Relaxed surfaces of BaNaPoBr (P4/nmm)

Miller indices refer to the conventional cell with roughly a = 5.2 Å, c = 10.5 Å. A slab's termination, or an adsorbate's site, needn't be the most stable one. Unless it was free, the lattice is the bulk crystal's, which may come from another functional.

A (103) slab (8 Ba, 8 Br, 8 Na and 8 Po atoms), relaxed in r2SCAN:
32
Lattice="5.0776 0 0 0 18.9327 0 0 0 26.5147" pbc="T T F"
Br 3.808 18.14 7.256
Na 1.269 7.69 7.9
Po 1.269 4.496 8.103
Ba 3.808 1.993 8.512
Br 1.269 14.947 8.568
Po 3.808 9.048 9.384
Na 3.808 5.805 9.478
Ba 1.269 11.812 9.578
Ba 3.808 16.504 9.912
Po 1.269 0.447 10.853
Br 3.808 13.314 10.889
Na 1.269 3.727 11.192
Ba 1.269 7.659 12.409
Po 3.808 4.906 12.561
Br 1.269 11.035 12.581
Na 3.808 1.691 12.665
Br 3.808 8.995 13.934
Na 1.269 18.339 13.85
Po 1.269 15.124 13.954
Ba 3.808 12.371 14.106
Na 3.808 16.303 15.323
Br 1.269 6.716 15.626
Po 3.808 0.65 15.662
Ba 1.269 3.526 16.602
Ba 3.808 8.218 16.937
Na 1.269 14.225 17.036
Po 1.269 10.982 17.13
Br 3.808 5.083 17.946
Ba 1.269 18.037 18.003
Po 3.808 15.534 18.411
Na 3.808 12.34 18.615
Br 1.269 1.89 19.259
